Relaxed crystal structures

TiTe5 (Cmcm), relaxed in r2SCAN+D3:
{"group": "Cmcm", "cell": {"a": 3.902, "b": 14.388, "c": 13.593}, "sites": [["Ti", "4c", 0, 0.1859, 0.25], ["Te", "4c", 0, 0.8337, 0.25], ["Te", "8f", 0, 0.2901, 0.0682], ["Te", "8f", 0, 0.4253, 0.6503]]}

Sb4AsTe7 (P-3m1), relaxed in r2SCAN+D4:
{"group": "P-3m1", "cell": {"a": 4.331, "c": 23.422}, "sites": [["Sb", "2d", "1/3", "2/3", 0.1499], ["Sb", "2d", "1/3", "2/3", 0.4166], ["As", "1a", 0, 0, 0], ["Te", "1b", 0, 0, 0.5], ["Te", "2c", 0, 0, 0.2199], ["Te", "2d", "1/3", "2/3", 0.6551], ["Te", "2d", "1/3", "2/3", 0.9327]]}

GeSb4Te7 (P-3m1), no spin, relaxed in r2SCAN+D4:
{"group": "P-3m1", "cell": {"a": 4.274, "c": 24.194}, "sites": [["Sb", "2d", "1/3", "2/3", 0.1521], ["Sb", "2d", "1/3", "2/3", 0.418], ["Ge", "1a", 0, 0, 0], ["Te", "1b", 0, 0, 0.5], ["Te", "2c", 0, 0, 0.2221], ["Te", "2d", "1/3", "2/3", 0.6523], ["Te", "2d", "1/3", "2/3", 0.9308]]}

Ta2Te3 (C2/m), relaxed in r2SCAN+D3:
{"group": "C2/m", "cell": {"a": 14.58, "b": 3.515, "c": 12.26, "beta": 123.3}, "sites": [["Ta", "4i", 0.0834, 0, 0.1447], ["Ta", "4i", 0.2717, 0, 0.6117], ["Te", "4i", 0.069, 0, 0.3612], ["Te", "4i", 0.3111, 0, 0.2875], ["Te", "4i", 0.3961, 0, 0.0277]]}
